Relaxed point defects in Si2CuP3 (Cmc21)

Each is one defect in a periodic cell, named by the atoms that it adds and removes. Nearby atoms may have rearranged, and its site needn't be the most stable one. Unless it was free, the lattice is the bulk crystal's, which may come from another functional.

One interstitial P atom (Cu12P37Si24, charge +2, atomic moments summing to 0.6 μB), loosely relaxed in r2SCAN:
73
Lattice="-11.0011 0 0 -5.5006 -9.5717 0 0 0 12.2095" pbc="T T T"
Cu -11.029 -8.484 0.077
Cu -5.49 -5.37 0.088
Cu -11.024 -2.105 0.085
P -14.641 -8.583 2.227
P -7.454 -8.569 2.245
P -12.807 -5.343 2.243
P -11.048 -8.543 2.329
P -9.217 -5.34 2.271
P -11.03 -2.158 2.338
P -7.346 -2.151 2.283
P -3.688 -2.09 2.256
P -5.544 -5.271 2.382
Cu -5.582 -7.677 2.997
Si -12.83 -7.465 3.038
Si -9.272 -7.455 3.036
Si -3.569 -4.184 3.012
Si -9.213 -1.114 3.04
Si -1.822 -1.099 3.047
Cu -11.006 -4.3 3.133
Si -7.427 -4.255 3.076
Cu -5.511 -1.113 3.134
P -4.6 -6.097 4.218
P -12.849 -7.443 5.341
P -9.234 -7.419 5.328
P -3.562 -4.1 5.335
P -9.149 -1.125 5.337
P -5.532 -7.674 5.425
P -7.395 -4.273 5.352
P -11.017 -4.232 5.387
P -1.845 -1.062 5.356
P -5.518 -1.046 5.385
Si -14.621 -8.6 6.129
Si -7.478 -8.547 6.12
Si -12.794 -5.313 6.12
Si -9.248 -5.305 6.127
Cu -5.506 -5.259 6.135
Si -7.285 -2.146 6.116
Si -3.706 -2.023 6.148
Cu -11.046 -8.478 6.195
Cu -11.019 -2.089 6.186
P -14.661 -8.549 8.403
P -11.009 -8.54 8.441
P -7.362 -8.511 8.39
P -12.836 -5.332 8.402
P -9.168 -5.329 8.414
P -5.483 -5.338 8.4
P -11.008 -2.153 8.429
P -7.335 -2.156 8.406
P -3.672 -2.117 8.427
Si -12.797 -7.474 9.139
Si -7.288 -4.296 9.15
Si -3.688 -4.262 9.148
Si -1.79 -1.086 9.141
Si -9.223 -7.456 9.157
Cu -5.492 -7.484 9.188
Cu -10.991 -4.293 9.221
Si -9.204 -1.11 9.153
Cu -5.506 -1.109 9.247
P -12.843 -7.46 11.427
P -9.184 -7.453 11.442
P -9.167 -1.107 11.439
P -1.838 -1.083 11.432
P -5.505 -7.479 11.458
P -7.319 -4.294 11.471
P -3.662 -4.267 11.452
P -10.996 -4.236 11.469
P -5.516 -1.055 11.496
Si -14.697 -8.538 12.151
Si -7.326 -8.53 12.158
Si -12.783 -5.329 12.164
Si -9.217 -5.316 12.183
Si -7.3 -2.154 12.191
Si -3.711 -2.115 12.169

One interstitial P atom (Cu12P37Si24, charge -2, atomic moments summing to 0.4 μB), loosely relaxed in r2SCAN:
73
Lattice="-11.0011 0 0 -5.5006 -9.5717 0 0 0 12.2095" pbc="T T T"
Si -7.227 -8.435 0.003
Cu -5.557 -5.328 0.046
Cu -10.951 -8.504 0.097
Cu -10.925 -2.167 0.097
P -3.624 -2.178 2.123
P -12.805 -5.388 2.238
P -14.64 -8.535 2.279
P -10.975 -8.535 2.345
P -7.328 -8.473 2.257
P -5.556 -5.382 2.269
P -9.174 -5.327 2.264
P -10.955 -2.167 2.334
P -7.332 -2.166 2.268
Si -3.697 -4.332 2.837
Si -1.778 -1.064 2.889
Si -9.188 -7.445 3.042
Si -7.307 -4.292 3.019
Si -9.177 -1.083 3.043
Cu -5.442 -1.148 3.044
Si -12.78 -7.482 3.067
Cu -5.465 -7.501 3.113
Cu -10.998 -4.317 3.142
P -3.758 -4.329 5.061
P -1.895 -1.042 5.141
P -9.159 -7.421 5.331
P -7.39 -4.264 5.315
P -9.178 -1.034 5.334
P -5.601 -1.001 5.313
P -5.508 -7.469 5.366
P -12.863 -7.351 5.356
P -11.054 -4.21 5.404
Si -3.796 -2.165 5.648
Si -14.679 -8.475 6.082
Si -7.315 -8.546 6.059
Cu -11.034 -8.439 6.136
Si -9.259 -5.286 6.09
Cu -5.559 -5.31 6.106
Si -7.338 -2.139 6.065
Cu -11.079 -2.027 6.127
Si -12.928 -5.156 6.182
P -2.881 -2.993 7.399
P -14.632 -8.54 8.382
P -10.951 -8.534 8.384
P -7.311 -8.488 8.366
P -9.182 -5.304 8.381
P -5.508 -5.344 8.369
P -11.044 -2.105 8.411
P -7.326 -2.139 8.366
P -12.867 -5.438 8.459
Si -9.172 -7.442 9.124
Si -7.286 -4.289 9.1
Si -9.204 -1.1 9.124
Si -12.754 -7.542 9.167
Cu -5.456 -7.469 9.176
Cu -11.025 -4.288 9.189
Si -3.717 -4.302 9.165
P -3.591 -2.016 9.175
Cu -5.597 -1.031 9.267
Si -1.684 -0.941 9.36
P -9.123 -7.456 11.427
P -5.437 -7.426 11.43
P -7.342 -4.266 11.403
P -9.143 -1.092 11.417
P -12.789 -7.53 11.451
P -3.662 -4.417 11.481
P -11.019 -4.278 11.451
P -5.509 -1.077 11.527
P -1.699 -0.977 11.6
Si -3.623 -2.186 11.996
Si -14.679 -8.53 12.184
Si -12.794 -5.398 12.182
Si -9.209 -5.312 12.16
Si -7.293 -2.145 12.183

One interstitial Cu atom (Cu13P36Si24, charge +1), loosely relaxed in r2SCAN:
73
Lattice="-11.0011 0 0 -5.5006 -9.5717 0 0 0 12.2095" pbc="T T T"
Cu -11.022 -8.474 0.052
Cu -5.524 -5.282 0.052
Cu -11.029 -2.023 0.052
P -14.666 -8.492 2.266
P -11.009 -8.511 2.305
P -7.349 -8.499 2.277
P -12.883 -5.325 2.279
P -9.135 -5.328 2.28
P -5.505 -5.319 2.308
P -11.007 -2.061 2.297
P -7.354 -2.126 2.268
P -3.673 -2.114 2.269
Cu -10.996 -4.232 2.898
Si -12.803 -7.462 3.022
Si -9.209 -7.453 3.027
Si -7.288 -4.258 3.025
Si -3.723 -4.237 3.03
Si -1.817 -1.057 3.022
Si -9.195 -1.038 3.026
Cu -5.492 -7.469 3.099
Cu -5.503 -1.089 3.092
P -11.002 -4.302 5.144
P -12.85 -7.471 5.319
P -9.168 -7.465 5.319
P -7.336 -4.249 5.323
P -3.684 -4.241 5.322
P -1.864 -1.054 5.319
P -9.153 -1.048 5.32
P -5.511 -7.433 5.359
P -5.518 -1.056 5.351
Si -12.835 -5.343 6.012
Si -9.196 -5.325 6.019
Si -14.721 -8.491 6.084
Si -7.303 -8.506 6.082
Cu -11.012 -2.056 6.111
Si -7.308 -2.126 6.079
Si -3.724 -2.107 6.073
Cu -11.02 -8.487 6.152
Cu -5.522 -5.291 6.165
Cu -11.138 -4.143 7.322
P -14.666 -8.5 8.379
P -11.008 -8.521 8.407
P -7.349 -8.502 8.378
P -12.888 -5.33 8.377
P -9.158 -5.328 8.361
P -5.514 -5.322 8.421
P -7.352 -2.132 8.372
P -3.68 -2.12 8.37
P -11.014 -2.087 8.453
Si -12.791 -7.469 9.138
Si -9.218 -7.453 9.138
Si -7.302 -4.256 9.138
Si -3.729 -4.233 9.149
Si -1.837 -1.059 9.137
Si -9.181 -1.047 9.144
Cu -5.494 -7.476 9.209
Cu -5.507 -1.096 9.209
Cu -10.971 -4.365 9.525
P -12.847 -7.437 11.432
P -9.172 -7.44 11.43
P -7.351 -4.248 11.432
P -3.678 -4.233 11.437
P -9.165 -1.043 11.431
P -1.866 -1.043 11.428
P -5.516 -7.426 11.468
P -5.521 -1.047 11.467
P -11.014 -4.22 11.669
Si -14.718 -8.48 12.177
Si -7.311 -8.495 12.19
Si -12.846 -5.326 12.206
Si -9.188 -5.321 12.206
Si -7.315 -2.122 12.185
Si -3.724 -2.097 12.186

One interstitial Si atom (Cu12P36Si25, charge +2), loosely relaxed in r2SCAN:
73
Lattice="-11.0011 0 0 -5.5006 -9.5717 0 0 0 12.2095" pbc="T T T"
Cu -11.033 -2.103 0.031
Cu -11.018 -8.475 0.075
Cu -5.539 -5.301 0.054
P -14.685 -8.513 2.26
P -11.004 -8.53 2.319
P -7.356 -8.496 2.279
P -12.868 -5.328 2.277
P -9.208 -5.305 2.288
P -5.534 -5.35 2.303
P -11.014 -2.124 2.295
P -7.343 -2.143 2.27
P -3.68 -2.134 2.265
Si -12.812 -7.481 2.994
Si -9.219 -7.441 3.025
Si -7.317 -4.278 3.012
Si -3.743 -4.266 2.997
Si -9.199 -1.064 2.991
Si -1.816 -1.068 2.985
Cu -5.499 -7.487 3.113
Cu -11.038 -4.242 3.111
Cu -5.5 -1.104 3.09
P -12.829 -7.515 5.288
P -9.166 -7.443 5.325
P -7.329 -4.254 5.312
P -3.703 -4.266 5.283
P -5.472 -1.055 5.345
P -9.066 -1.013 5.282
P -1.867 -1.028 5.286
P -5.492 -7.43 5.367
P -11 -4.299 5.398
Si -12.902 -5.41 6.028
Cu -10.911 -1.956 6.034
Si -14.696 -8.485 6.077
Si -7.296 -8.482 6.081
Si -9.143 -5.33 6.11
Si -7.251 -2.136 6.065
Si -3.699 -2.135 6.084
Cu -10.998 -8.493 6.166
Cu -5.524 -5.293 6.168
Si -12.226 -3.342 7.225
P -14.655 -8.502 8.387
P -10.994 -8.533 8.417
P -7.356 -8.453 8.377
P -12.9 -5.399 8.358
P -9.17 -5.298 8.394
P -5.51 -5.337 8.421
P -7.293 -2.164 8.36
P -3.681 -2.123 8.395
P -10.991 -1.965 8.482
Si -12.784 -7.526 9.193
Cu -5.483 -7.485 9.214
Si -9.227 -7.433 9.159
Si -7.29 -4.278 9.158
Si -3.738 -4.262 9.175
Cu -11.049 -4.243 9.183
Cu -5.492 -1.105 9.243
Si -9.043 -1.029 9.161
Si -1.882 -0.978 9.185
P -9.183 -7.435 11.447
P -7.36 -4.258 11.447
P -9.164 -1.076 11.432
P -12.855 -7.464 11.468
P -5.517 -7.437 11.465
P -11.04 -4.25 11.457
P -3.692 -4.254 11.454
P -5.52 -1.043 11.487
P -1.866 -1.041 11.458
Si -14.733 -8.502 12.182
Si -7.317 -8.484 12.198
Si -12.837 -5.326 12.19
Si -9.231 -5.299 12.189
Si -7.304 -2.135 12.194
Si -3.731 -2.112 12.188

One interstitial Si atom (Cu12P36Si25, charge +1, atomic moments summing to 0.4 μB), loosely relaxed in r2SCAN:
73
Lattice="-11.0011 0 0 -5.5006 -9.5717 0 0 0 12.2095" pbc="T T T"
Si -14.724 -8.514 0.002
Cu -5.541 -5.306 0.03
Cu -11.029 -2.108 0.027
Si -7.297 -2.133 0.004
Cu -10.994 -8.474 0.09
P -14.681 -8.512 2.278
P -11.001 -8.53 2.332
P -7.354 -8.497 2.27
P -5.541 -5.356 2.279
P -12.876 -5.325 2.278
P -9.202 -5.304 2.281
P -11.009 -2.119 2.293
P -7.336 -2.148 2.284
P -3.677 -2.13 2.255
Si -12.81 -7.478 3.005
Si -9.216 -7.438 3.028
Si -7.312 -4.281 3.02
Si -3.76 -4.262 2.987
Si -9.192 -1.066 3.004
Si -1.815 -1.064 2.983
Cu -5.501 -7.484 3.119
Cu -11.033 -4.244 3.099
Cu -5.492 -1.106 3.109
P -12.825 -7.491 5.297
P -9.164 -7.43 5.326
P -3.712 -4.266 5.261
P -7.322 -4.247 5.316
P -9.071 -1.02 5.291
P -1.858 -1.021 5.28
P -5.483 -7.424 5.377
P -11.001 -4.308 5.384
P -5.459 -1.049 5.365
Cu -10.92 -1.985 6.031
Si -14.681 -8.48 6.088
Si -7.294 -8.475 6.074
Si -12.908 -5.385 6.057
Si -9.151 -5.311 6.105
Si -7.248 -2.127 6.068
Si -3.679 -2.145 6.091
Cu -10.995 -8.479 6.175
Cu -5.52 -5.283 6.177
Si -12.317 -3.347 7.196
P -14.642 -8.495 8.387
P -10.997 -8.538 8.426
P -7.353 -8.462 8.372
P -12.901 -5.437 8.355
P -9.187 -5.289 8.389
P -5.524 -5.335 8.425
P -7.314 -2.147 8.367
P -3.698 -2.118 8.402
P -10.98 -1.985 8.438
Si -9.224 -7.433 9.144
Si -7.306 -4.266 9.146
Si -12.782 -7.533 9.226
Cu -5.48 -7.487 9.211
Si -3.73 -4.273 9.153
Cu -11.082 -4.233 9.158
Si -9.072 -1.015 9.183
Si -1.863 -1 9.155
Cu -5.507 -1.105 9.254
P -9.172 -7.433 11.434
P -11.045 -4.257 11.443
P -7.362 -4.251 11.437
P -3.687 -4.258 11.438
P -1.859 -1.046 11.439
P -12.848 -7.481 11.499
P -5.502 -7.452 11.463
P -9.149 -1.075 11.459
P -5.516 -1.041 11.496
Si -7.31 -8.49 12.188
Si -12.838 -5.333 12.192
Si -9.23 -5.297 12.18
Si -3.721 -2.115 12.181

P in place of one Cu atom (Cu11P37Si24, charge +2), loosely relaxed in r2SCAN:
72
Lattice="-11.0011 0 0 -5.5006 -9.5717 0 0 0 12.2095" pbc="T T T"
Cu -11.051 -8.48 0.032
Cu -11.022 -2.098 0.035
Cu -5.521 -5.327 0.084
P -7.607 -8.711 2.162
P -9.148 -5.365 2.248
P -11.063 -8.545 2.286
P -14.649 -8.433 2.313
P -12.792 -5.301 2.264
P -5.382 -5.233 2.321
P -11.025 -2.142 2.287
P -7.36 -2.123 2.265
P -3.705 -2.135 2.267
Si -9.276 -7.487 3.007
Si -1.851 -1.147 3.012
Si -12.76 -7.396 3.072
P -5.444 -7.313 3.142
Cu -10.938 -4.287 3.099
Si -7.344 -4.273 3.058
Si -3.582 -4.21 3.079
Si -9.262 -1.092 3.079
Cu -5.526 -1.105 3.116
P -9.147 -7.437 5.294
P -7.338 -4.256 5.338
P -3.621 -4.24 5.346
P -1.831 -1.084 5.303
P -12.768 -7.422 5.352
P -5.401 -7.399 5.397
P -10.984 -4.23 5.359
P -9.148 -1.069 5.353
P -5.494 -1.057 5.366
Si -7.317 -8.53 6.018
Si -14.583 -8.518 6.092
Si -12.77 -5.297 6.115
Si -9.205 -5.305 6.081
Si -7.276 -2.13 6.104
Si -3.699 -2.104 6.096
Cu -10.966 -8.494 6.168
Cu -5.491 -5.26 6.151
Cu -11.004 -2.088 6.165
P -7.322 -8.516 8.324
P -14.653 -8.504 8.38
P -10.998 -8.527 8.419
P -12.827 -5.317 8.4
P -9.154 -5.318 8.372
P -5.491 -5.326 8.413
P -10.982 -2.147 8.416
P -7.332 -2.135 8.398
P -3.659 -2.128 8.383
Si -12.784 -7.456 9.134
Si -9.194 -7.448 9.097
Si -7.289 -4.276 9.134
Si -3.69 -4.256 9.14
Si -9.197 -1.066 9.137
Si -1.78 -1.09 9.092
Cu -5.491 -7.477 9.193
Cu -10.971 -4.289 9.206
Cu -5.483 -1.1 9.214
P -12.873 -7.432 11.438
P -9.2 -7.45 11.395
P -7.342 -4.257 11.444
P -3.681 -4.266 11.439
P -1.851 -1.095 11.389
P -9.177 -1.044 11.445
P -5.583 -7.434 11.466
P -11.002 -4.241 11.459
P -5.511 -1.056 11.47
Si -7.381 -8.562 12.139
Si -14.767 -8.452 12.14
Si -12.802 -5.304 12.173
Si -9.214 -5.318 12.156
Si -7.314 -2.121 12.172
Si -3.716 -2.124 12.17

P in place of one Cu atom (Cu11P37Si24, charge +1, atomic moments summing to 0.5 μB), loosely relaxed in r2SCAN:
72
Lattice="-11.0011 0 0 -5.5006 -9.5717 0 0 0 12.2095" pbc="T T T"
Cu -11.032 -8.491 0.026
Cu -11.021 -2.111 0.035
Cu -5.518 -5.352 0.098
P -7.473 -8.642 2.198
P -14.567 -8.538 2.215
P -11.015 -8.547 2.283
P -9.159 -5.363 2.255
P -12.821 -5.323 2.264
P -5.441 -5.198 2.345
P -11.02 -2.146 2.29
P -7.357 -2.126 2.268
P -3.683 -2.122 2.274
Si -9.222 -7.491 3.005
Si -12.763 -7.445 3.024
Si -9.236 -1.09 3.035
Si -1.833 -1.112 3
Cu -10.965 -4.295 3.089
Si -7.365 -4.251 3.055
Si -3.613 -4.212 3.071
Cu -5.514 -1.107 3.114
P -5.363 -7.192 3.276
P -12.803 -7.424 5.316
P -9.157 -7.431 5.298
P -7.36 -4.237 5.337
P -3.647 -4.237 5.34
P -1.841 -1.06 5.299
P -9.16 -1.041 5.324
P -11.002 -4.232 5.35
P -5.502 -1.05 5.367
P -5.463 -7.343 5.474
Si -14.631 -8.487 6.079
Si -7.332 -8.513 6.054
Si -12.791 -5.302 6.092
Si -9.219 -5.3 6.077
Cu -11.011 -2.082 6.138
Si -7.297 -2.112 6.093
Si -3.701 -2.099 6.085
Cu -10.993 -8.476 6.153
Cu -5.518 -5.197 6.205
P -14.66 -8.513 8.371
P -10.998 -8.526 8.407
P -7.337 -8.527 8.355
P -12.843 -5.325 8.383
P -9.16 -5.324 8.373
P -5.496 -5.326 8.448
P -10.995 -2.149 8.392
P -7.342 -2.141 8.385
P -3.665 -2.131 8.378
Si -12.789 -7.464 9.121
Si -9.2 -7.453 9.115
Si -7.299 -4.276 9.144
Si -9.205 -1.078 9.12
Si -1.788 -1.098 9.106
Cu -5.493 -7.488 9.2
Cu -10.985 -4.293 9.196
Si -3.693 -4.253 9.152
Cu -5.492 -1.102 9.204
P -9.175 -7.46 11.407
P -12.85 -7.446 11.416
P -9.173 -1.079 11.415
P -1.852 -1.1 11.4
P -5.534 -7.463 11.472
P -11.003 -4.256 11.454
P -7.337 -4.276 11.452
P -3.68 -4.272 11.454
P -5.511 -1.071 11.463
Si -14.712 -8.511 12.137
Si -7.343 -8.564 12.157
Si -12.802 -5.322 12.175
Si -9.214 -5.328 12.166
Si -7.313 -2.136 12.174
Si -3.715 -2.126 12.184

Cu in place of one P atom (Cu13P35Si24, charge +2), relaxed in r2SCAN:
72
Lattice="-11.0011 0 0 -5.5006 -9.5717 0 0 0 12.2095" pbc="T T T"
Cu -11.012 -8.486 0.037
Cu -11.013 -2.099 0.048
Cu -5.521 -5.343 0.11
P -14.609 -8.543 2.273
P -10.993 -8.536 2.292
P -7.378 -8.541 2.275
P -12.83 -5.325 2.256
P -9.169 -5.321 2.263
P -10.996 -2.14 2.3
P -7.334 -2.126 2.269
P -3.659 -2.131 2.271
P -5.505 -5.298 2.395
Cu -5.483 -7.46 2.776
Si -12.764 -7.448 3.008
Si -9.224 -7.438 3.02
Si -7.338 -4.247 3.03
Si -3.66 -4.245 3.026
Si -9.196 -1.089 3.032
Si -1.789 -1.103 3.032
Cu -10.987 -4.288 3.095
Cu -5.482 -1.105 3.095
P -12.797 -7.427 5.305
P -9.217 -7.427 5.324
Cu -5.52 -7.275 5.262
P -3.617 -4.256 5.315
P -7.394 -4.247 5.316
P -5.498 -1.078 5.348
P -1.825 -1.058 5.327
P -9.163 -1.04 5.319
P -11.002 -4.211 5.352
Si -14.675 -8.477 6.062
Si -7.356 -8.494 6.065
Si -12.766 -5.312 6.104
Si -9.246 -5.294 6.108
Si -7.318 -2.11 6.104
Si -3.708 -2.113 6.12
Cu -11.034 -8.513 6.171
Cu -11.002 -2.078 6.17
Cu -5.504 -4.942 6.265
P -7.338 -8.522 8.347
P -14.661 -8.52 8.353
P -10.992 -8.542 8.425
P -12.828 -5.331 8.39
P -9.172 -5.323 8.394
P -5.499 -5.347 8.433
P -10.996 -2.158 8.421
P -7.337 -2.136 8.389
P -3.663 -2.141 8.406
Si -12.794 -7.464 9.124
Si -9.192 -7.449 9.136
Si -7.307 -4.276 9.143
Si -9.205 -1.076 9.128
Si -1.782 -1.091 9.125
Cu -5.488 -7.506 9.209
Cu -10.99 -4.296 9.226
Si -3.683 -4.273 9.157
Cu -5.489 -1.114 9.222
P -12.839 -7.453 11.423
P -9.161 -7.447 11.427
P -7.332 -4.271 11.448
P -9.164 -1.077 11.424
P -1.84 -1.078 11.425
P -5.501 -7.458 11.469
P -3.678 -4.277 11.453
P -11.003 -4.243 11.475
P -5.502 -1.064 11.476
Si -14.697 -8.517 12.167
Si -7.312 -8.528 12.17
Si -12.799 -5.325 12.171
Si -9.21 -5.31 12.173
Si -7.303 -2.136 12.176
Si -3.706 -2.128 12.176

Cu in place of one P atom (Cu13P35Si24, charge -2), loosely relaxed in r2SCAN:
72
Lattice="-11.0011 0 0 -5.5006 -9.5717 0 0 0 12.2095" pbc="T T T"
Si -14.794 -8.447 0.048
Cu -5.532 -5.29 0.018
Cu -11.067 -8.453 0.073
Cu -11.029 -2.101 0.067
Cu -14.593 -8.57 2.233
P -7.339 -8.549 2.236
P -11.089 -8.458 2.342
P -12.779 -5.271 2.293
P -9.123 -5.336 2.264
P -5.449 -5.317 2.275
P -11.012 -2.226 2.341
P -7.405 -2.125 2.287
P -3.698 -2.101 2.27
Si -9.216 -7.47 3
Si -7.258 -4.265 2.985
Si -3.65 -4.237 3.001
Si -1.78 -1.131 2.984
Si -9.261 -1.029 3.041
Si -12.958 -7.39 3.079
Cu -10.926 -4.327 3.148
Cu -5.533 -1.069 3.082
Cu -5.678 -7.367 3.173
P -9.122 -7.459 5.304
P -7.31 -4.277 5.301
P -3.622 -4.25 5.309
P -9.136 -1.116 5.345
P -1.832 -1.088 5.295
P -5.443 -7.478 5.375
P -12.786 -7.413 5.36
P -10.972 -4.257 5.392
P -5.504 -1.069 5.353
Si -14.625 -8.539 6.068
Si -7.27 -8.542 6.05
Si -12.778 -5.319 6.115
Si -9.17 -5.327 6.068
Cu -5.473 -5.304 6.13
Si -7.296 -2.157 6.084
Si -3.701 -2.116 6.067
Cu -10.968 -8.495 6.16
Cu -11.014 -2.103 6.171
P -7.343 -8.531 8.347
P -14.638 -8.524 8.36
P -10.993 -8.509 8.419
P -12.833 -5.306 8.391
P -9.134 -5.327 8.374
P -5.477 -5.308 8.394
P -10.998 -2.136 8.421
P -7.329 -2.146 8.378
P -3.654 -2.125 8.375
Si -9.192 -7.454 9.134
Cu -5.493 -7.476 9.125
Si -12.791 -7.445 9.144
Si -7.275 -4.269 9.139
Si -3.687 -4.245 9.146
Si -9.187 -1.079 9.146
Si -1.787 -1.084 9.132
Cu -10.962 -4.29 9.21
Cu -5.483 -1.097 9.22
P -12.916 -7.448 11.411
P -9.199 -7.447 11.432
P -5.557 -7.423 11.369
P -7.36 -4.225 11.435
P -3.657 -4.244 11.435
P -1.861 -1.062 11.431
P -9.196 -1.008 11.413
P -11.011 -4.251 11.473
P -5.534 -1.042 11.484
Si -7.312 -8.491 12.148
Si -12.803 -5.343 12.204
Si -9.214 -5.307 12.178
Si -7.361 -2.09 12.201
Si -3.736 -2.104 12.182

Cu in place of one P atom (Cu13P35Si24, charge -4), relaxed in r2SCAN:
72
Lattice="-11.0011 0 0 -5.5006 -9.5717 0 0 0 12.2095" pbc="T T T"
Si -12.792 -5.364 0.001
Cu -5.524 -5.297 0.04
Si -7.378 -2.039 0.019
Cu -11.056 -8.462 0.062
Si -14.809 -8.434 0.088
Cu -11.035 -2.106 0.068
P -7.336 -8.565 2.243
Cu -14.661 -8.495 2.246
P -11.058 -8.463 2.33
P -5.425 -5.444 2.307
P -12.757 -5.32 2.3
P -9.065 -5.338 2.277
P -11.02 -2.229 2.347
P -3.718 -2.151 2.28
P -7.453 -2.063 2.291
Si -12.925 -7.465 3.034
Si -9.198 -7.477 2.987
Si -7.189 -4.262 2.959
Si -3.647 -4.31 3
Si -1.806 -1.145 2.977
Si -9.321 -0.937 3.006
Cu -10.904 -4.349 3.132
Cu -5.536 -1.066 3.077
Cu -5.673 -7.472 3.21
P -12.803 -7.419 5.334
P -9.118 -7.438 5.295
P -7.303 -4.273 5.271
P -3.607 -4.254 5.301
P -9.143 -1.089 5.315
P -5.504 -1.059 5.348
P -1.836 -1.071 5.294
P -5.471 -7.446 5.399
P -10.956 -4.264 5.381
Si -7.285 -8.51 6.048
Si -14.65 -8.523 6.063
Cu -10.974 -8.481 6.143
Si -12.767 -5.325 6.095
Si -9.14 -5.31 6.067
Cu -5.471 -5.273 6.147
Si -7.307 -2.149 6.057
Si -3.696 -2.114 6.053
Cu -11.012 -2.102 6.158
P -7.353 -8.538 8.343
P -14.64 -8.518 8.358
P -10.994 -8.5 8.401
P -12.833 -5.311 8.387
P -9.139 -5.323 8.39
P -5.483 -5.291 8.408
P -11.007 -2.135 8.413
P -7.344 -2.145 8.363
P -3.652 -2.126 8.377
Si -9.194 -7.454 9.135
Cu -5.503 -7.473 9.114
Si -9.196 -1.075 9.147
Si -1.793 -1.079 9.146
Si -12.789 -7.442 9.154
Cu -10.969 -4.289 9.228
Si -7.284 -4.256 9.161
Si -3.68 -4.244 9.159
Cu -5.492 -1.091 9.203
P -12.916 -7.464 11.411
P -9.182 -7.448 11.436
P -5.552 -7.42 11.357
P -3.644 -4.245 11.444
P -1.872 -1.063 11.439
P -9.207 -0.988 11.415
P -11 -4.266 11.49
P -7.354 -4.198 11.463
P -5.536 -1.046 11.471
Si -7.298 -8.482 12.169
Si -9.188 -5.311 12.201
Si -3.74 -2.104 12.187

Cu in place of one P atom (Cu13P35Si24, charge +1, atomic moments summing to 0.6 μB), loosely relaxed in r2SCAN:
72
Lattice="-11.0011 0 0 -5.5006 -9.5717 0 0 0 12.2095" pbc="T T T"
Cu -11.012 -8.493 0.031
Cu -11.014 -2.098 0.048
Cu -5.518 -5.346 0.104
P -14.604 -8.549 2.28
P -10.988 -8.534 2.286
P -7.385 -8.538 2.278
P -12.832 -5.336 2.262
P -9.171 -5.32 2.267
P -10.998 -2.138 2.305
P -7.339 -2.135 2.273
P -3.656 -2.134 2.278
P -5.501 -5.302 2.39
Cu -5.481 -7.465 2.77
Si -12.755 -7.461 3.026
Si -9.229 -7.436 3.035
Si -7.332 -4.257 3.036
Si -3.66 -4.25 3.033
Si -9.196 -1.094 3.046
Si -1.789 -1.097 3.044
Cu -10.992 -4.289 3.108
Cu -5.484 -1.106 3.098
P -12.754 -7.445 5.314
P -9.26 -7.426 5.326
Cu -5.504 -7.282 5.277
P -7.394 -4.251 5.319
P -3.614 -4.26 5.321
P -9.15 -1.026 5.33
P -1.832 -1.017 5.333
P -11.011 -4.192 5.368
P -5.5 -1.088 5.356
Si -14.667 -8.436 6.023
Si -7.35 -8.409 6.034
Si -12.76 -5.328 6.09
Si -9.253 -5.297 6.089
Si -7.319 -2.117 6.093
Si -3.694 -2.107 6.106
Cu -11.021 -8.54 6.196
Cu -11.005 -2.053 6.168
Cu -5.503 -4.945 6.27
P -14.655 -8.515 8.342
P -7.353 -8.512 8.341
P -10.991 -8.545 8.442
P -12.83 -5.338 8.383
P -9.173 -5.325 8.383
P -5.499 -5.349 8.438
P -10.998 -2.147 8.421
P -7.344 -2.147 8.383
P -3.661 -2.145 8.396
Si -12.797 -7.475 9.121
Si -9.194 -7.452 9.135
Si -7.31 -4.283 9.138
Si -9.202 -1.066 9.119
Si -1.79 -1.079 9.113
Cu -5.49 -7.516 9.2
Cu -10.993 -4.292 9.216
Si -3.681 -4.275 9.151
Cu -5.493 -1.126 9.218
P -12.842 -7.46 11.421
P -9.16 -7.445 11.428
P -7.336 -4.276 11.446
P -9.16 -1.073 11.421
P -1.843 -1.077 11.418
P -5.503 -7.468 11.465
P -3.671 -4.274 11.453
P -11.009 -4.246 11.471
P -5.504 -1.075 11.474
Si -14.698 -8.516 12.178
Si -7.314 -8.529 12.176
Si -12.799 -5.334 12.177
Si -9.216 -5.309 12.178
Si -7.306 -2.142 12.18
Si -3.704 -2.127 12.183

Cu in place of one P atom (Cu13P35Si24, charge -1, atomic moments summing to 0.6 μB), relaxed in r2SCAN:
72
Lattice="-11.0011 0 0 -5.5006 -9.5717 0 0 0 12.2095" pbc="T T T"
Si -14.813 -8.421 0.024
Cu -5.533 -5.285 0.013
Cu -11.027 -2.097 0.044
Cu -11.066 -8.453 0.057
Cu -14.609 -8.549 2.24
P -7.339 -8.544 2.233
P -11.044 -8.495 2.322
P -12.805 -5.312 2.291
P -9.133 -5.332 2.257
P -5.459 -5.307 2.265
P -10.982 -2.164 2.306
P -7.382 -2.118 2.286
P -3.676 -2.12 2.264
Si -9.203 -7.464 3.014
Si -7.271 -4.257 2.996
Si -3.659 -4.245 3.016
Si -1.784 -1.116 2.995
Si -12.868 -7.45 3.106
Cu -10.956 -4.294 3.111
Cu -5.503 -1.093 3.089
Si -9.207 -1.031 3.114
Cu -5.701 -7.347 3.171
P -9.127 -7.464 5.312
P -7.311 -4.277 5.308
P -3.627 -4.258 5.315
P -1.832 -1.091 5.3
P -5.439 -7.486 5.368
P -12.776 -7.433 5.377
P -10.977 -4.262 5.368
P -9.142 -1.129 5.387
P -5.501 -1.075 5.357
Si -14.631 -8.54 6.085
Si -7.271 -8.544 6.055
Si -12.78 -5.32 6.109
Si -9.175 -5.325 6.065
Cu -5.478 -5.312 6.127
Si -7.284 -2.162 6.105
Si -3.701 -2.122 6.07
Cu -10.962 -8.51 6.175
Cu -11.028 -2.122 6.182
P -7.346 -8.532 8.346
P -14.648 -8.514 8.368
P -10.993 -8.516 8.43
P -12.837 -5.31 8.387
P -9.144 -5.323 8.368
P -5.483 -5.305 8.388
P -10.998 -2.138 8.43
P -7.33 -2.142 8.394
P -3.659 -2.124 8.374
Cu -5.504 -7.469 9.116
Si -12.792 -7.448 9.14
Si -9.194 -7.449 9.127
Si -7.282 -4.271 9.134
Si -3.69 -4.246 9.139
Si -9.191 -1.068 9.146
Si -1.792 -1.085 9.128
Cu -10.97 -4.293 9.207
Cu -5.482 -1.1 9.228
P -12.915 -7.444 11.412
P -9.202 -7.44 11.424
P -5.576 -7.408 11.354
P -7.36 -4.222 11.431
P -3.661 -4.243 11.43
P -1.864 -1.056 11.427
P -9.197 -0.998 11.417
P -11.015 -4.246 11.467
P -5.536 -1.042 11.488
Si -7.321 -8.486 12.14
Si -12.806 -5.337 12.189
Si -9.214 -5.3 12.168
Si -7.364 -2.088 12.195
Si -3.734 -2.104 12.175
